Relaxed crystal structures

VOsSi (Pnma), no spin, relaxed in r2SCAN:
{"group": "Pnma", "cell": {"a": 5.956, "b": 3.87, "c": 7.12}, "sites": [["V", "4c", 0.0226, 0.25, 0.1815], ["Os", "4c", 0.1631, 0.25, 0.5539], ["Si", "4c", 0.2672, 0.25, 0.8722]]}

MoIrSi (Pnma), no spin, relaxed in r2SCAN:
{"group": "Pnma", "cell": {"a": 6.209, "b": 3.854, "c": 7.079}, "sites": [["Mo", "4c", 0.0272, 0.25, 0.1676], ["Ir", "4c", 0.1457, 0.25, 0.5629], ["Si", "4c", 0.262, 0.25, 0.8776]]}

WReSi (Pnma), no spin, relaxed in r2SCAN:
{"group": "Pnma", "cell": {"a": 5.9, "b": 4.04, "c": 7.251}, "sites": [["W", "4c", 0.0206, 0.25, 0.1827], ["Re", "4c", 0.1564, 0.25, 0.552], ["Si", "4c", 0.2556, 0.25, 0.8732]]}

MoOsSi (Pnma), no spin, relaxed in r2SCAN:
{"group": "Pnma", "cell": {"a": 6.066, "b": 3.969, "c": 7.062}, "sites": [["Mo", "4c", 0.0136, 0.25, 0.1852], ["Os", "4c", 0.1469, 0.25, 0.5639], ["Si", "4c", 0.2585, 0.25, 0.8855]]}
